Relaxed structures: amorphous Zn46In31Zr23 oxide

A learned potential made each cell by melting and quenching, and DFT then relaxed it at 0 K.

A cell of the glass, with its volume free (In14O61Zn20Zr10), relaxed in r2SCAN+rVV10:
105
Lattice="10.9302 0 0 0 10.9302 0 0 0 10.9302" pbc="T T T"
O 9.416 4.551 0.024
O 4.697 10.907 0.118
Zr 0.206 5.837 0.175
O 1.193 3.85 0.306
In 2.562 8.237 0.447
O 4.096 2.661 0.549
O 2.309 6.161 0.528
O 7.184 6.382 0.6
O 4.678 8.011 0.666
O 6.901 3.168 0.817
O 0.423 7.89 0.764
Zr 8.734 8.231 0.774
O 10.164 1.695 0.948
Zn 5.798 9.676 1.1
In 3.043 0.894 1.319
O 4.485 5.218 1.399
Zn 7.891 4.71 1.523
O 2.28 9.817 1.828
Zn 5.281 3.549 1.945
Zr 5.695 6.725 2.044
O 9.574 9.676 2.057
Zn 9.067 0.665 2.188
O 0.297 5.333 2.238
Zr 0.142 3.176 2.261
Zn 2.433 5.381 2.278
O 6.907 8.536 2.255
Zn 0.448 8.893 2.437
O 1.973 2.238 2.606
O 9.18 7.237 2.588
O 9.088 3.979 2.824
O 4.369 0.393 3.055
O 7.579 0.026 3.232
O 6.713 5.467 3.234
O 4.303 7.645 3.411
O 10.171 1.581 3.545
O 5.124 3.016 3.766
Zr 8.271 8.942 3.8
In 3.229 9.621 3.782
Zr 9.678 5.726 3.94
O 2.73 5 4.041
O 1.51 8.318 3.992
In 6.176 1.167 4.089
In 3.245 1.978 4.264
O 0.156 3.826 4.351
Zn 0.26 0.403 4.553
Zn 9.179 2.901 4.579
Zn 2.759 6.893 4.58
O 2.132 0.181 4.821
O 9.957 9.701 4.827
In 6.423 4.409 4.979
O 8.593 7.317 5.058
Zn 5.261 7.807 5.087
O 7.431 2.424 5.254
O 0.205 6.288 5.251
O 6.773 9.115 5.365
O 8.587 4.702 5.472
Zn 0.197 8.21 5.492
Zr 1.441 4.637 5.691
O 4.934 1.132 5.804
O 3.856 9.014 5.8
O 2.576 2.88 6.008
O 6.009 6.321 6.011
O 2.809 6.126 6.423
Zn 9.248 10.625 6.444
O 0.07 0.538 6.577
In 5.284 10.265 6.736
Zn 1.855 10.408 6.703
O 5.405 3.74 6.826
Zr 7.616 7.518 6.852
O 7.656 0.416 7.256
O 0.242 4.012 7.256
Zn 9.401 4.739 7.261
O 0.964 8.682 7.31
Zn 0.069 2.181 7.391
In 7.092 2.402 7.359
Zr 3.898 2.32 7.47
Zn 5.197 5.481 7.626
O 8.894 9.044 7.593
O 3.293 0.318 7.738
O 9.315 6.615 7.652
In 2.52 7.246 8.079
O 6.142 8.957 8.06
O 8.222 3.698 8.542
O 5.519 1.724 8.613
O 6.804 6.42 8.565
Zr 10.361 8.006 8.7
O 2.899 3.261 8.921
O 4.112 6.047 9.117
In 7.819 10.236 9.065
O 10.583 1.76 9.221
O 0.877 6.577 9.201
O 3.244 8.694 9.411
Zn 3.333 10.634 9.548
In 5.498 7.709 9.682
Zn 8.038 5.551 9.774
Zn 1.356 2.476 9.886
O 9.788 9.594 10.05
O 7.748 0.929 10.345
In 8.974 2.624 10.313
O 9.446 6.968 10.275
Zn 10.832 0.213 10.538
O 1.847 0.613 10.508
In 5.836 1.735 10.648
In 3.391 4.546 10.556
O 7.12 8.987 10.6

A cell of the glass, with its volume free (In12O57Zn19Zr10), relaxed in r2SCAN+rVV10:
98
Lattice="10.7372 0 0 0 10.7372 0 0 0 10.7372" pbc="T T T"
O 8.426 1.664 0.058
O 1.706 6.15 0.07
Zr 6.718 2.682 0.405
In 8.603 10.382 0.442
O 4.924 6.292 0.47
Zn 6.051 7.869 0.477
O 6.685 9.605 0.467
Zn 5.197 10.724 0.489
O 1.867 3.033 0.645
Zn 8.856 6.615 0.58
O 0.755 10.65 0.932
O 10.417 7.676 0.973
O 4.826 3.462 1.228
O 3.562 0.607 1.469
Zn 9.449 3.687 1.724
O 7.37 6.877 1.706
Zn 3.45 9.402 1.927
In 1.126 1.679 1.991
O 6.301 1.396 2.128
O 7.47 3.942 2.057
In 0.958 6.394 2.115
In 5.79 5.337 2.174
O 9.034 9.854 2.339
O 9.907 2.045 2.627
O 2.105 8.201 2.617
In 0.307 9.319 2.559
Zr 4.375 2.019 2.757
O 10.64 4.72 2.921
O 4.765 8.516 2.99
In 8.235 8.104 3.2
O 2.462 5.741 3.422
Zn 7.19 2.529 3.475
O 2.49 2.399 3.566
O 0.844 0.228 3.84
O 10.276 7.743 3.785
O 5.138 6.013 4.02
O 5.401 3.196 4.201
Zr 3.465 7.39 4.211
Zn 5.494 9.803 4.202
O 4.345 0.564 4.252
Zn 9.214 4.612 4.314
In 1.519 4.175 4.432
O 8.194 6.235 4.469
O 7.291 9.417 4.495
In 9.933 1.355 4.606
O 8.404 2.881 4.912
Zr 2.442 0.61 5.148
O 2.722 9.32 5.164
O 0.698 2.497 5.617
In 6.523 6.525 5.579
O 10.623 5.177 5.68
In 9.911 7.131 5.782
O 5.099 8.038 5.856
O 2.982 4.352 5.997
O 2.581 6.942 6.033
Zr 4.819 3.527 6.074
Zn 7.701 9.753 6.304
O 8.999 0.54 6.429
O 10.701 8.877 6.541
O 3.585 1.825 6.622
O 8.035 7.775 6.737
Zn 7.935 2.277 6.794
O 1.453 0.149 6.877
Zn 10.591 3.733 6.964
O 5.792 5.131 6.954
Zr 1.959 8.648 7.046
O 6.072 2.24 7.105
Zr 2.495 5.512 7.634
O 6.273 10.171 7.633
Zr 5.155 8.456 7.785
Zn 1.869 2.05 7.874
O 3.686 9.8 7.895
Zr 10.345 10.436 7.89
O 9.027 3.317 7.981
O 1.002 6.81 7.961
Zr 4.858 0.906 8.075
O 1.257 3.94 8.318
O 3.74 7.028 8.507
Zn 8.181 8.031 8.673
O 3.843 4.258 8.846
O 0.311 1.24 8.965
O 1.067 9.196 8.98
Zn 8.659 4.816 9.134
O 6.367 7.454 9.137
In 5.465 5.496 9.16
O 8.994 9.709 9.222
O 3.146 1.384 9.272
O 9.211 6.602 9.439
Zn 9.792 2.429 9.676
Zn 0.38 7.404 9.761
O 5.632 1.434 9.927
O 6.951 4.297 9.942
In 2.158 10.531 10.147
Zn 1.06 4.379 10.281
Zn 3.531 3.042 10.394
Zn 3.285 7.201 10.522
O 9.881 4.168 10.653
O 3.698 9.112 10.71

A cell of the glass, with its volume free (In14O59Zn20Zr9), relaxed in r2SCAN+rVV10:
102
Lattice="10.8179 0 0 0 10.8179 0 0 0 10.8179" pbc="T T T"
Zn 4.815 6.726 0.022
O 4.749 4.694 0.083
O 0.63 1.668 0.197
O 0.234 7.438 0.169
Zn 4.355 9.64 0.237
O 3.409 2.495 0.359
In 9.078 8.019 0.373
O 3.271 8.048 0.45
O 7.009 8.556 0.531
O 5.529 0.282 0.575
In 1.364 9.086 0.728
O 2.784 10.663 1.08
O 7.33 5.476 1.313
O 8.278 0.291 1.358
O 6.574 2.704 1.404
Zn 10.2 0.806 1.525
Zn 1.044 4.551 1.682
Zr 8.5 3.809 1.832
Zn 5.571 4.852 2.011
O 5.033 6.8 1.998
O 10.063 5.014 2.183
O 0.262 10.03 2.241
Zn 3.487 2.612 2.258
Zn 3.215 7.372 2.325
In 6.386 0.649 2.488
In 6.946 7.63 2.454
O 9.029 7.795 2.45
O 9.608 2.279 2.731
O 1.764 6.196 2.841
O 1.844 3.361 2.958
Zn 3.062 10.54 3.01
O 4.378 1.16 3.231
O 4.546 4.013 3.366
In 10.447 6.604 3.421
O 6.309 9.438 3.519
O 7.762 3.883 3.769
O 3.256 8.688 3.842
In 2.808 4.893 4.303
O 6.557 6.694 4.335
O 6.826 1.426 4.415
In 0.049 10.112 4.361
Zn 1.578 2.196 4.489
O 9.043 0.167 4.599
O 1.906 0.268 4.558
Zr 8.834 2.207 4.58
O 0.211 8.11 4.797
In 4.978 2.464 4.901
In 4.999 7.966 4.869
O 9.322 5.914 5.175
Zn 2.044 7.613 5.292
In 7.17 10.194 5.321
Zr 7.385 5.151 5.359
O 10.766 2.521 5.475
O 2.983 3.153 5.518
O 3.743 6.421 5.644
O 1.242 5.546 5.659
Zn 3.296 10.365 5.819
Zn 9.565 7.603 6.121
O 5.91 3.838 6.239
Zn 10.475 4.489 6.228
O 8.572 3.538 6.263
O 5.267 9.504 6.258
O 4.278 1.092 6.461
O 8.19 8.837 6.66
O 10.712 10.444 6.737
O 2.574 8.838 6.795
O 7.284 0.661 7.034
Zn 0.219 1.491 7.087
O 7.056 6.125 7.143
Zn 2.39 5.684 7.188
Zn 3.16 2.595 7.391
Zn 8.956 10.454 7.743
O 10.518 7.502 7.784
In 7.696 2.589 7.882
In 5.332 5.135 7.857
Zr 5.349 0.206 8.025
In 0.905 9.155 7.995
O 3.421 4.395 8.221
O 10.708 4.523 8.215
In 7.301 7.79 8.345
O 9.55 1.725 8.441
O 1.559 1.987 8.46
Zn 3.644 8.179 8.462
O 2.087 6.869 8.744
O 5.159 6.995 8.939
O 6.332 9.507 8.919
O 4.252 1.728 9.004
O 6.569 3.914 9.135
O 3.733 10.07 9.112
Zr 0.222 6.252 9.27
O 6.753 1.335 9.41
O 8.686 6.63 9.606
O 8.995 9.582 9.567
Zr 10.689 2.94 9.662
O 1.134 10.126 9.748
Zr 2.475 0.904 10.064
Zn 2.983 4.335 10.167
Zn 7.71 5.099 10.201
Zr 5.451 2.614 10.541
Zr 7.414 10.47 10.503
O 9.061 3.617 10.637
O 1.122 4.588 10.55

A cell of the glass, with its volume free (In12O57Zn19Zr10), relaxed in r2SCAN+rVV10:
98
Lattice="10.7679 0 0 0 10.7679 0 0 0 10.7679" pbc="T T T"
O 8.458 0.916 0.095
Zn 6.618 5.445 0.082
O 5.313 0.334 0.171
In 2.977 4.66 0.174
Zn 9.185 7.252 0.289
In 9.081 2.964 0.362
O 2.706 8.776 0.469
O 4.775 5.731 0.836
Zr 4.102 1.675 1.004
O 0.357 9.977 1.037
O 1.931 6.215 1.29
O 7.734 6.292 1.302
O 7.463 9.55 1.539
Zn 1.321 0.869 1.574
O 10.529 1.909 1.611
Zr 1.144 8.168 1.628
In 9.224 0.038 1.854
O 3.518 3.501 1.954
O 9.445 4.302 2.022
O 10.16 7.167 2.026
O 4.929 8.171 1.96
Zn 5.581 10.09 2.022
Zn 0.343 5.402 2.095
Zn 6.858 7.773 2.104
O 2.948 0.593 2.49
Zn 4.991 4.81 2.545
O 5.364 1.151 2.72
Zn 8.076 5.267 3.112
O 8.518 1.571 3.479
In 10.222 2.911 3.476
O 1.879 8.359 3.503
O 9.817 9.698 3.549
O 6.458 4.103 3.61
Zn 2.793 3.983 3.75
O 0.904 4.444 3.729
Zn 9.464 7.832 3.726
Zn 6.693 2.081 3.799
In 3.817 7.629 3.797
O 7.556 7.293 3.919
O 3.989 5.591 4.052
Zr 3.902 0.565 4.255
O 5 9.364 4.307
O 0.339 1.318 4.476
O 3.105 2.393 4.786
O 10.736 7.011 5.046
Zr 9.448 0.318 5.1
O 8.61 4.827 5.156
O 7.557 10.259 5.192
Zr 6.631 8.544 5.343
O 5.543 1.463 5.393
Zn 0.819 5.148 5.556
Zr 1.205 8.631 5.609
O 2.582 10.391 5.565
In 6.461 4.787 5.66
Zn 1.544 1.658 5.928
O 3.128 7.767 5.965
Zn 9.229 6.396 6.196
O 5.824 6.726 6.291
O 10.397 9.766 6.28
O 0.342 3.31 6.408
Zn 4.205 2.524 6.487
O 8.755 1.62 6.567
O 8.26 7.956 6.81
In 6.787 0.605 6.926
Zn 3.8 9.405 6.946
O 4.791 4.269 6.98
O 1.973 5.269 7.076
In 3.848 6.141 7.148
O 5.752 9.309 7.089
Zr 9.319 3.603 7.304
O 7.294 3.779 7.354
O 0.809 7.964 7.514
O 2.623 1.967 7.555
O 9.874 5.531 7.835
Zn 1.627 3.491 8.099
O 5.51 1.679 8.2
Zr 9.805 8.812 8.216
In 6.705 7.571 8.273
O 8 10.426 8.376
O 3.264 9.919 8.658
In 0.997 6.26 8.803
Zn 3.765 1.007 8.904
Zr 5.896 3.626 8.866
O 10.688 10.451 8.904
Zn 9.314 0.995 8.958
O 5.985 5.751 9.022
O 9.718 2.853 9.123
O 3.23 6.559 9.214
O 8.331 8.139 9.58
O 1.306 4.392 9.772
O 5.71 8.484 9.908
In 1.634 9.998 9.879
O 4.29 3.143 10.138
O 0.133 7.749 10.058
In 7.05 10.136 10.239
O 7.19 3.616 10.457
O 2.492 1.075 10.65
Zr 4.207 7.576 10.729

A cell of the glass, with its volume free (In14O61Zn20Zr10), relaxed in r2SCAN+rVV10:
105
Lattice="10.8742 0 0 0 10.8742 0 0 0 10.8742" pbc="T T T"
O 2.191 7.957 0.164
O 0.062 0.718 0.257
O 7.325 4.938 0.335
O 10.637 8.804 0.501
O 6.876 2.026 0.629
Zn 5.06 2.643 0.749
Zr 0.358 4.733 0.719
O 2.555 10.776 0.724
O 4.453 8.956 0.754
O 9.859 3.045 0.86
In 8.826 9.519 1.003
O 4.554 4.466 1.363
Zr 3.437 6.948 1.39
Zn 6.302 8.387 1.408
O 1.499 2.831 1.578
Zn 1.246 9.212 1.69
Zn 8.439 4.076 1.766
O 1.957 5.472 1.808
Zn 6.161 5.54 1.753
In 4.048 10.577 2.1
Zr 10.701 1.534 2.219
O 9.908 5.393 2.2
O 8.829 0.391 2.363
O 4.695 1.728 2.452
O 5.224 7.16 2.484
O 8.136 8.224 2.48
Zr 6.835 1.351 2.594
O 6.161 10.122 2.604
In 3.119 3.8 2.691
O 2.465 8.164 2.869
O 0.833 10.789 2.906
O 7.542 3.098 3.186
O 7.3 5.765 3.43
Zr 9.24 6.646 3.594
O 10.414 2.694 3.836
O 3.806 5.341 4.081
In 8.301 9.788 4.121
O 9.992 8.463 4.205
Zn 5.303 9.133 4.161
O 3.852 10.547 4.16
Zn 5.523 6.491 4.346
O 2.413 2.802 4.392
O 0.365 6.059 4.467
O 7.288 0.774 4.624
In 2.416 6.952 4.647
In 0.622 9.881 4.725
Zn 7.269 4.29 4.758
In 0.753 4.071 4.898
Zn 9.105 1.848 4.975
O 6.97 8.496 5.172
Zr 3.508 1.272 5.278
O 4.33 7.884 5.325
O 9.764 0.037 5.41
O 5.087 2.64 5.416
O 8.853 5.977 5.632
O 1.299 8.266 5.889
In 4.082 4.384 6.023
O 6.079 5.429 6.009
O 1.857 0.148 6.117
O 8.105 3.105 6.099
O 2.196 5.24 6.237
Zn 10.651 7.081 6.35
In 6.629 1.568 6.531
O 4.752 0.311 6.743
O 0.137 3.256 6.731
Zr 7.569 7.261 6.726
Zn 4.85 9.191 6.755
O 2.898 2.637 7.211
O 9.176 8.289 7.236
Zn 9.241 10.233 7.174
Zn 2.01 9.312 7.312
In 9.228 4.396 7.403
In 1.044 1.475 7.556
O 7.429 10.817 7.624
O 10.873 5.716 7.765
Zn 6.133 4.652 7.919
O 6.197 8.2 8.002
Zr 1.559 4.497 8.094
O 4.201 5.133 8.156
O 3.636 8.612 8.187
O 6.013 2.734 8.333
O 7.697 5.776 8.287
O 10.334 0.415 8.359
In 4.269 1.514 8.54
Zn 4.653 7.005 8.691
O 2.454 0.399 8.981
O 8.664 3.231 8.993
O 1.151 8.871 8.956
O 0.798 2.849 9.279
Zr 6.829 9.831 9.261
O 5.086 10.674 9.652
Zn 0.001 10.074 9.838
In 9.554 1.726 9.929
Zn 7.091 3.328 10.043
O 1.82 5.214 9.968
Zn 0.574 7.318 9.994
Zr 3.178 9.469 10.014
O 3.753 2.725 10.227
Zn 3.775 4.743 10.2
Zn 8.233 6.385 10.186
O 8.374 10.768 10.252
O 10.142 6.003 10.459
O 4.529 6.514 10.542
O 7.439 8.244 10.598
In 1.941 1.712 10.691

A cell of the glass, with its volume free (In14O61Zn20Zr10), relaxed in r2SCAN+rVV10:
105
Lattice="10.9598 0 0 0 10.9598 0 0 0 10.9598" pbc="T T T"
Zn 1.559 2.698 0.023
O 5.232 5.02 0.13
O 0.327 8.619 0.258
O 7.984 4.913 0.41
O 6.183 10.267 0.465
O 3.652 9.831 0.581
Zn 3.253 5.139 0.741
Zn 1.985 10.911 0.775
Zr 6.48 3.545 0.877
O 7.99 7.534 1.008
O 8.749 10.502 1.165
O 2.639 7.034 1.256
Zr 4.842 0.679 1.377
O 1.381 3.816 1.599
O 10.494 5.544 1.613
O 3.03 1.509 1.664
In 10.563 9.645 1.932
In 6.918 8.989 1.954
O 8.995 2.839 2.244
In 8.457 5.919 2.299
Zn 0.951 6.602 2.304
O 6.199 1.928 2.39
O 3.855 4.389 2.418
O 1.636 9.924 2.401
Zr 3.299 8.722 2.619
In 8.314 0.988 2.765
O 6.673 4.702 2.751
O 5.271 7.78 2.764
Zr 10.638 3.684 2.876
Zn 5.036 5.817 2.891
O 4.579 10.41 3.028
O 0.719 1.895 3.07
Zr 2.643 2.91 3.123
O 10.681 8.067 3.366
O 9.961 10.889 3.642
O 2.238 6.971 3.729
O 7.416 10.039 3.666
O 9.47 5.053 3.982
O 7.9 7.299 4.029
In 6.224 3.277 4.246
O 1.395 4.289 4.242
In 9.176 9.03 4.626
O 4.183 3.424 4.716
O 2.967 9.106 4.706
Zr 0.458 0.93 4.847
O 7.609 1.743 4.757
Zn 3.813 10.826 4.802
O 2.476 1.385 4.878
O 4.881 6.008 4.977
In 5.949 7.749 4.958
Zr 1.143 8.13 5.051
O 10.315 2.579 5.237
In 2.927 5.463 5.22
O 0.395 9.922 5.517
In 6.868 10.938 5.534
Zr 8.684 5.918 5.599
O 7.319 4.265 5.825
O 5.032 0.97 5.917
Zn 0.397 4.001 6.026
O 10.107 7.507 5.984
Zn 8.594 2.729 6.169
O 5.782 9.308 6.241
In 3.511 2.504 6.432
O 8.559 9.978 6.42
O 1.873 6.941 6.582
O 7.16 6.927 6.607
O 2.154 4.1 6.808
O 10.062 5.128 6.92
Zn 6.153 5.222 7.153
O 0.728 0.887 7.267
Zn 10.368 10.139 7.278
Zn 4.978 0.172 7.705
Zn 7.27 8.735 7.688
Zn 2.543 8.29 7.88
O 8.863 2.371 7.984
Zr 10.603 6.849 8.039
O 4.492 4.748 8.081
O 0.55 8.76 8.225
O 3.777 1.727 8.297
O 3.483 9.943 8.28
Zn 2.244 0.429 8.512
Zn 2.48 5.042 8.485
O 6.414 10.387 8.746
O 8.916 8.009 8.783
In 10.604 1.613 8.892
O 7.136 5.111 8.865
O 9.508 10.817 9.183
O 1.151 6.197 9.328
O 3.519 7.52 9.429
Zn 4.364 3.192 9.503
In 8.659 3.79 9.484
O 9.652 5.771 9.54
Zn 4.952 6.106 9.494
O 6.21 7.686 9.455
Zn 10.221 9.184 9.814
In 4.825 9.211 9.871
O 10.703 3.278 10.101
Zr 7.847 6.639 10.065
In 7.715 0.281 10.212
O 1.334 0.902 10.209
O 2.71 4.039 10.162
Zn 1.902 7.672 10.542
O 7.721 2.295 10.672
Zn 0.138 5.112 10.75
O 5.135 2.16 10.933
